Relaxed structures from a DFT study of the aqueous cleavage of the Si-O bond of SiH(OH)2-OSiH3 (a cluster model of hydrogen silsesquioxane) by F⁻; 3 further explicit waters

They can include metastable forms and fragments. Learned potentials proposed many of the starting structures.

The reactants' complex (1 F, 12 H, 6 O and 2 Si atoms, charge -1, singlet), relaxed in B3LYP-D4 in a continuum of water:
21
pbc="F F F"
O 1.669 -0.707 -1.481
Si 0.576 0.436 -1.894
O 0.555 1.732 -0.908
O -0.912 -0.262 -1.942
Si -2.533 -0.068 -1.757
F -0.061 1.449 1.52
O 1.448 -1.758 0.97
O 2.231 0.53 2.35
O -1.143 -0.919 1.493
H 1.598 -1.137 -0.58
H 0.944 0.906 -3.239
H 0.296 1.63 0.068
H -3.116 -1.349 -1.295
H -3.138 0.298 -3.062
H -2.826 1.002 -0.772
H 0.488 -1.622 1.159
H 1.871 -1.034 1.489
H 1.375 0.949 2.055
H 2.927 1.028 1.896
H -0.795 0.016 1.54
H -1.453 -1.12 2.388

The products' complex (1 F, 12 H, 6 O and 2 Si atoms, charge -1, singlet), relaxed in B3LYP-D4 in a continuum of water:
21
pbc="F F F"
O 1.746 1.215 -0.61
Si 1.504 1.41 1.001
O 0.198 0.723 1.581
O -1.757 0.381 -0.01
Si -1.87 1.365 -1.325
F 2.824 0.774 1.747
O 0.355 -1.847 2.24
O 1.328 -1.232 -1.676
O -0.789 -2.223 -0.259
H 1.578 0.32 -1.014
H 1.625 2.861 1.249
H -0.97 0.539 0.644
H -3.298 1.441 -1.722
H -1.372 2.73 -1.01
H -1.093 0.836 -2.477
H -0.239 -2.005 2.988
H 0.303 -0.861 2.063
H 0.556 -1.641 -1.202
H 1.048 -1.167 -2.601
H -0.395 -2.248 0.646
H -1.282 -1.372 -0.252

An intermediate (1 F, 12 H, 6 O and 2 Si atoms, charge -1, singlet), relaxed in B3LYP-D4 in a continuum of water:
21
pbc="F F F"
O 1.593 -0.583 -0.636
Si 1.293 -0.016 0.931
O 0.843 1.599 1.145
O -0.398 -0.499 0.804
Si -1.275 -1.415 1.838
F 2.992 0.458 1.057
O -1.847 0.319 -1.392
O 0.221 -0.671 -2.997
O -0.92 2.854 -0.624
H 2.518 -0.454 -0.895
H 1.514 -0.896 2.11
H 1.609 2.181 1.255
H -2.665 -1.487 1.321
H -1.308 -0.834 3.207
H -0.739 -2.799 1.946
H -1.369 0.018 -0.582
H -1.261 -0.002 -2.112
H 0.105 -1.601 -3.241
H 0.721 -0.69 -2.144
H -1.338 2.055 -1.014
H -0.29 2.466 0.024

A reactant or product on its own (6 H, 3 O and 2 Si atoms, singlet), relaxed in B3LYP-D4 in a continuum of water:
11
pbc="F F F"
O -1.277 1.884 0.457
Si -0.528 0.517 0.965
O -1.491 -0.809 0.823
O 0.79 0.18 0.076
Si 1.501 -0.727 -1.105
H -1.636 1.933 -0.444
H -0.141 0.79 2.353
H -2.372 -0.798 1.228
H 2.922 -0.323 -1.189
H 0.829 -0.48 -2.403
H 1.403 -2.166 -0.761
